Crystal record: Ta4RuAu (P4/mmm)

Ta4RuAu was derived from Zr4RuPd (P4/mmm; itself a constructed crystal) by replacing Pd by Au, then replacing Zr by Ta.

Method
Structure relaxed by r2SCAN in the program VASP. Relaxed separately: the machine-learned potential PET-OMat-S.

Computing times, on virtual CPUs of a shared AMD EPYC server
Method | k-points | One run
r2SCAN (VASP) | 11×11×3 | not given
r2SCAN (GPAW) | 11×11×3 | 98 s on 6 CPUs
SCAN (VASP) | 11×11×3 | not given
rMS-RPBEl (VASP) | 11×11×3 | not given
PET-OMat-S | n/a | under 1 s on 1 CPU
PBEsol+DMFT (w2dynamics) | 14×14×4 | not given
One run is the wall time to compute the 6-atom cell from scratch, at fixed geometry with those k-points, plus any analysis of its bands, orbitals and charges, which differs between methods. DMFT's k-points and times are for primitive cells, which can have fewer atoms, and one run covers its bands and all the iterations of its loop.

The density of states is a broadened average over interpolated bands, and can be 20% or more from the value at the Fermi level itself.

Structure
Tetragonal, P4/mmm (No. 123), with a = 2.951 Å, c = 11.925 Å
Ta 2g (0, 0, 0.3269), 2h (1/2, 1/2, 0.1450)
Ru 1a (0, 0, 0)
Au 1d (1/2, 1/2, 1/2)

Properties
Property | r2SCAN | PET-OMat-S
Formation energy (eV/atom) | −0.091 | −0.104
Volume per atom (Å³) | 17.31 | 17.58
Bulk modulus (GPa) | n/a | 196
Density of states at E_F (states/eV per atom) | 0.96 | n/a

It has no band gap in r2SCAN, and the states at the Fermi level are mainly Ta d. Dynamical mean-field theory (PBEsol+DMFT in w2dynamics; U = 4.7 eV and J = 0.62 eV on Ru d) describes the paramagnet at 600 K. Such results depend on U and J. The paramagnet is a Fermi liquid. It has a mass enhancement of 1.0 and no large unscreened d moment.

Stability
At 0 K, PET-OMat-S finds no imaginary vibration in a supercell of 24 atoms.